Relaxed surfaces of B37N35 (Cm)

Miller indices refer to the conventional cell with roughly a = 26.1 Å, b = 15.1 Å, c = 4.5 Å, beta = 130.3°. A slab's termination, or an adsorbate's site, needn't be the most stable one. Unless it was free, the lattice is the bulk crystal's, which may come from another functional.

A (100) slab (74 B and 70 N atoms), relaxed in r2SCAN with the first 61 atoms held:
144
Lattice="4.5081 0 0 0 15.0576 0 0 0 33.5292" pbc="T T F"
B 3.845 1.253 13.045
B 3.836 3.757 13.038
B 3.836 11.301 13.038
B 3.845 13.805 13.045
B 3.811 6.271 13.064
B 3.811 8.786 13.064
N 4.315 0 13.594
N 4.311 2.505 13.591
N 4.28 5.008 13.595
N 4.249 7.529 13.646
N 4.28 10.05 13.595
N 4.311 12.553 13.591
B 0.743 0 14.697
B 0.727 2.498 14.704
B 0.651 4.992 14.735
B 0.651 10.066 14.735
B 0.727 12.56 14.704
B 0.584 7.529 14.825
N 1.209 1.249 15.251
N 1.158 3.745 15.282
N 1.158 11.312 15.282
N 1.209 13.809 15.251
N 1.003 6.231 15.367
N 1.003 8.827 15.367
B 2.135 1.244 16.365
B 2.064 3.724 16.416
B 2.064 11.334 16.416
B 2.135 13.814 16.365
B 1.759 6.152 16.59
B 1.759 8.906 16.59
N 2.608 0 16.92
N 2.582 2.487 16.939
N 2.582 12.571 16.939
N 2.417 4.959 17.058
N 2.417 10.099 17.058
B 2.056 7.529 17.377
B 3.526 0 18.04
B 3.496 2.504 18.064
B 3.496 12.553 18.064
B 3.372 5.013 18.169
B 3.372 10.044 18.169
B 3.282 7.529 18.425
N 3.984 1.253 18.603
N 3.984 13.804 18.603
N 3.924 3.763 18.651
N 3.924 11.295 18.651
N 3.85 6.256 18.79
N 3.85 8.802 18.79
B 0.4 1.253 19.717
B 0.374 3.761 19.743
B 0.374 11.296 19.743
B 0.4 13.804 19.717
B 0.354 6.258 19.808
B 0.354 8.799 19.808
N 0.867 0 20.271
N 0.862 2.507 20.275
N 0.854 5.007 20.31
N 0.83 7.529 20.333
N 0.854 10.051 20.31
N 0.862 12.55 20.275
B 1.787 7.529 21.413
B 2.87 1.546 6.504
B 2.87 13.511 6.504
B 3.063 0 6.588
N 3.101 2.724 7.028
N 3.101 12.334 7.028
B 4.117 0 7.988
B 4.048 2.518 8.06
B 3.879 7.529 8.098
B 4.048 12.54 8.06
B 4.338 5.024 8.392
B 4.338 10.033 8.392
N 0.046 1.263 8.611
N 0.046 13.794 8.611
N 0.078 3.749 8.685
N 0.048 6.323 8.651
N 0.048 8.735 8.651
N 0.078 11.308 8.685
B 0.997 1.247 9.702
B 0.997 13.811 9.702
B 1.071 3.744 9.77
B 1.066 6.292 9.753
B 1.066 8.766 9.753
B 1.071 11.313 9.77
N 1.481 0 10.26
N 1.499 2.496 10.283
N 1.536 5.026 10.263
N 1.483 7.529 10.323
N 1.536 10.031 10.263
N 1.499 12.562 10.283
B 2.427 0 11.369
B 2.443 2.494 11.383
B 2.456 5.015 11.391
B 2.432 7.529 11.42
B 2.456 10.042 11.391
B 2.443 12.564 11.383
N 2.906 1.248 11.93
N 2.913 3.758 11.918
N 2.903 6.273 11.939
N 2.903 8.784 11.939
N 2.913 11.3 11.918
N 2.906 13.809 11.93
B 1.803 0 21.386
B 1.801 2.503 21.389
B 1.8 5.013 21.404
B 1.8 10.044 21.404
B 1.801 12.554 21.389
N 2.275 1.252 21.926
N 2.268 3.76 21.933
N 2.266 6.274 21.939
N 2.266 8.784 21.939
N 2.268 11.297 21.933
N 2.275 13.806 21.926
B 3.223 1.252 23.041
B 3.211 3.764 23.033
B 3.213 6.281 23.035
B 3.213 8.776 23.035
B 3.211 11.293 23.033
B 3.223 13.806 23.041
N 3.716 0 23.555
N 3.677 2.517 23.566
N 3.681 5.025 23.565
N 3.701 7.529 23.571
N 3.681 10.032 23.565
N 3.677 12.541 23.566
B 0.121 5.051 24.649
B 0.121 10.007 24.649
B 0.233 0 24.703
B 0.136 2.487 24.662
B 0.162 7.529 24.666
B 0.136 12.571 24.662
N 0.626 1.276 25.113
N 0.626 13.781 25.113
N 0.584 3.766 25.197
N 0.66 6.274 25.171
N 0.66 8.784 25.171
N 0.584 11.292 25.197
B 1.475 4.133 26.175
B 1.738 6.255 26.237
B 1.738 8.802 26.237
B 1.475 10.925 26.175
N 2.299 7.529 26.463
N 2.196 5.009 26.802
N 2.196 10.049 26.802

A (010) slab (74 B and 70 N atoms), relaxed in r2SCAN with the first 84 atoms held:
144
Lattice="4.5081 0 0 -3.2203 20.0005 0 0 0 33.1708" pbc="T T F"
N 0.032 0.024 12.821
B 2.675 2.247 12.821
N 1.739 3.35 12.821
B -0.146 5.531 12.821
N 3.406 6.611 12.821
B 1.349 8.519 12.821
B 0.123 9.567 12.821
B -1.348 12.119 12.821
N 2.316 13.298 12.821
B 0.503 15.559 12.821
N -0.421 16.673 12.821
B -2.271 18.904 12.821
B 4.067 0.578 14.065
N 3.141 1.692 14.07
B 1.268 3.898 14.074
N 0.329 4.995 14.077
B 2.93 7.136 14.091
N 1.918 8.154 14.094
N -0.93 11.577 14.119
B 1.878 13.879 14.079
N 0.968 15.004 14.075
B -0.889 17.227 14.074
N -1.813 18.341 14.074
B -0.174 10.354 14.198
N 0.006 0.005 15.308
B 2.658 2.239 15.319
N 1.735 3.352 15.326
B -0.135 5.546 15.334
N 3.429 6.634 15.343
B 1.439 8.774 15.336
N 2.348 13.349 15.342
B 0.507 15.561 15.33
N -0.426 16.669 15.328
B -2.301 18.88 15.325
N 0.484 9.886 15.391
B -1.281 12.209 15.358
B 3.995 0.527 16.545
N 3.09 1.662 16.566
B 1.26 3.905 16.578
N 0.334 5.011 16.587
B 2.95 7.201 16.589
N 1.992 8.293 16.587
B 0.131 10.527 16.626
N -0.774 11.662 16.604
B 1.904 13.906 16.593
N 0.978 15.011 16.584
B -0.914 17.201 16.582
N -1.872 18.293 16.584
B 2.583 2.208 17.813
N 1.704 3.348 17.829
B -0.137 5.561 17.841
N -1.07 6.669 17.843
B 1.563 8.88 17.845
N -2.13 13.353 17.845
B 0.508 15.546 17.837
N -0.435 16.635 17.828
B -2.425 18.775 17.834
N 1.128 19.886 17.78
N 0.65 10.005 17.863
B -1.206 12.239 17.852
B 3.691 0.353 18.973
N 2.934 1.576 19.052
B 1.234 3.879 19.092
N 0.324 5.004 19.096
B 2.976 7.226 19.096
N 2.052 8.341 19.096
B 0.203 10.579 19.106
N -0.723 11.693 19.101
B 1.912 13.898 19.097
N 0.973 14.996 19.094
B -0.934 17.136 19.079
N -1.946 18.154 19.077
B 2.516 2.118 20.35
N 1.672 3.297 20.35
B -0.141 5.559 20.35
N -1.065 6.673 20.35
B 1.594 8.904 20.35
N 0.676 10.024 20.35
B -1.19 12.247 20.35
N -2.126 13.35 20.35
B 0.498 15.531 20.35
N -0.458 16.611 20.35
B -2.515 18.52 20.35
B 0.767 19.567 20.35
N -0.884 19.089 6.778
B 0.319 19.409 7.132
N 1.596 3.1 7.747
B -1.783 19.016 7.848
N -3.075 19.789 7.838
B 2.524 2.288 8.091
B 4.196 0.511 9.05
B 1.167 3.746 8.976
N 3.223 1.565 9.059
N 0.221 4.738 9.114
N -1.524 18.277 9.114
B -0.738 17.074 9.353
B -0.202 5.474 10.208
B 0.267 15.757 10.23
N 0.165 0.007 10.312
B 2.706 2.199 10.327
N 1.734 3.241 10.307
B -2.199 18.84 10.311
N -1.039 6.563 10.401
N -0.977 16.306 10.508
N 0.923 15.028 11.437
B 1.261 3.859 11.53
B 2.912 7.152 11.497
B 4.135 0.583 11.558
N 3.186 1.663 11.576
N 0.312 4.94 11.573
N 1.905 8.161 11.619
N -1.904 18.265 11.601
B -1.162 17.072 11.687
B 1.648 13.936 11.795
B 1.005 3.936 21.376
B 2.702 7.072 21.484
N 1.96 8.265 21.569
B 0.27 10.583 21.613
N -0.679 11.663 21.595
B 1.904 13.86 21.641
N 0.956 14.941 21.598
N -1.959 18.161 21.552
N 0.279 5.028 21.734
B -0.952 17.152 21.674
N 2.887 6.306 22.663
B -1.159 12.2 22.844
N -0.395 16.564 22.77
B -0.377 5.757 22.941
B 1.665 8.84 22.86
N 0.809 10.007 22.858
N -2.131 13.241 22.864
B 0.442 15.474 22.963
B 3.126 7.074 23.818
N 2.341 8.277 24.057
B 0.331 10.511 24.121
N -0.641 11.565 24.112
N 0.865 14.738 24.057
B 1.811 13.746 24.195
B -1.34 12.288 25.08
B 2.081 9.016 25.322
N 0.79 9.788 25.333
N 2.24 13.101 25.424
B -0.325 9.409 26.039
N 2.98 9.089 26.393

A (110) slab (74 B and 70 N atoms), relaxed in r2SCAN with the first 78 atoms held:
144
Lattice="4.5081 0 0 0.6439 12.5175 0 0 0 37.2422" pbc="T T F"
B 0.306 0.192 12.377
B 3.423 2.278 12.363
B 2.014 4.359 12.366
B 0.616 6.447 12.37
B 3.727 8.529 12.383
B 2.332 10.615 12.384
N 0.764 0.496 13.716
N 3.87 2.567 13.701
N 2.446 4.648 13.71
N 1.06 6.754 13.704
N 4.188 8.839 13.72
N 2.799 10.927 13.718
B 0.276 1.679 14.392
B 3.351 3.728 14.375
B 1.939 5.834 14.377
B 0.591 7.938 14.394
B 3.723 10.037 14.389
B 2.332 12.123 14.387
N 3.704 3.959 15.747
N 2.291 6.075 15.747
N 1.028 8.23 15.749
N 4.188 10.348 15.724
N 2.794 12.431 15.724
N 0.704 1.967 15.75
B 1.662 1.093 16.406
B 3.047 5.05 16.419
B 0.591 9.451 16.403
B 3.727 11.547 16.392
B 4.66 3.103 16.46
B 1.872 7.288 16.458
N 2.141 1.39 17.742
N 1.06 9.787 17.732
N 4.199 11.862 17.724
N 0.63 3.355 17.826
N 2.291 7.636 17.821
B 3.343 5.249 17.993
B 3.085 0.526 18.403
B 1.642 2.543 18.44
B 1.939 8.886 18.431
B 0.616 10.984 18.397
B 4.569 4.413 18.623
B 3.047 6.706 18.62
N 3.549 0.842 19.739
N 1.091 11.296 19.729
N 2.118 2.888 19.77
N 2.446 9.199 19.755
N 0.63 4.886 19.86
N 3.704 7.05 19.854
B 3.075 2.025 20.42
B 2.014 10.41 20.404
B 5.132 12.485 20.401
B 1.642 4.071 20.47
B 4.66 6.129 20.479
B 3.351 8.305 20.455
N 0.451 0.282 21.732
N 3.549 2.353 21.746
N 2.497 10.725 21.731
N 2.141 4.423 21.771
N 0.704 6.497 21.767
N 3.87 8.632 21.757
B 4.488 1.474 22.403
B 3.085 3.549 22.419
B 1.662 5.625 22.426
B 4.784 7.723 22.42
B 3.423 9.838 22.405
B 2.031 11.919 22.395
N 0.447 1.791 23.731
N 3.555 3.875 23.741
N 2.15 5.955 23.747
N 0.764 8.045 23.743
N 3.896 10.143 23.732
N 2.497 12.227 23.726
B 1.37 0.898 24.396
B 4.48 2.986 24.399
B 3.083 5.069 24.412
B 1.688 7.154 24.414
B 4.814 9.248 24.406
B 3.423 11.334 24.393
B 3.324 10.74 7.423
N 3.632 7.065 7.538
N 2.522 9.531 7.512
N 4.582 4.579 7.675
N 4.757 10.773 7.654
N 1.078 2.119 7.816
N 3.036 12.282 7.833
B 4.198 5.875 8.098
B 3.119 8.241 8.105
B 0.724 3.443 8.222
B 1.352 10.048 8.24
B 1.9 1.099 8.36
B 4.285 11.909 8.424
N 4.449 6.008 9.603
N 3.128 8.173 9.594
N 2.463 1.58 9.697
N 1.154 3.765 9.662
N 1.51 10.084 9.694
N 4.74 12.223 9.72
B 2.031 2.818 10.326
B 0.723 4.999 10.292
B 3.914 7.171 10.279
B 2.471 9.219 10.334
B 3.475 0.81 10.373
B 1.042 11.254 10.384
N 3.902 1.094 11.718
N 2.492 3.161 11.684
N 1.102 5.26 11.686
N 4.217 7.353 11.696
N 2.809 9.427 11.724
N 1.422 11.51 11.741
N 2.18 7.476 25.733
N 0.804 9.573 25.709
N 3.908 11.671 25.699
N 1.783 1.186 25.759
N 0.403 3.265 25.779
N 3.55 5.382 25.761
B 4.869 10.802 26.313
B 2.741 0.319 26.385
B 4.446 4.462 26.445
B 3.11 6.6 26.401
B 1.745 8.691 26.357
B 1.267 2.331 26.497
N 0.863 11.133 27.61
N 3.142 0.562 27.746
N 3.62 6.971 27.726
N 2.261 9.039 27.661
N 0.384 4.769 27.798
N 1.594 2.521 27.923
B 3.235 8.231 28.343
B 1.769 10.231 28.268
B 4.726 12.197 28.329
B 4.494 6.033 28.369
B 2.368 1.482 28.632
B 1.232 3.786 28.562
N 2.28 10.617 29.547
N 3.851 8.72 29.626
N 0.509 6.475 29.724
N 4.979 12.261 29.779
N 1.708 4.175 29.867
B 1.939 11.995 29.869
B 2.405 0.701 30.138
B 1.235 5.351 30.086
B 3.447 10.063 30.148
B 4.737 7.784 30.212
B 3.962 11.701 30.629
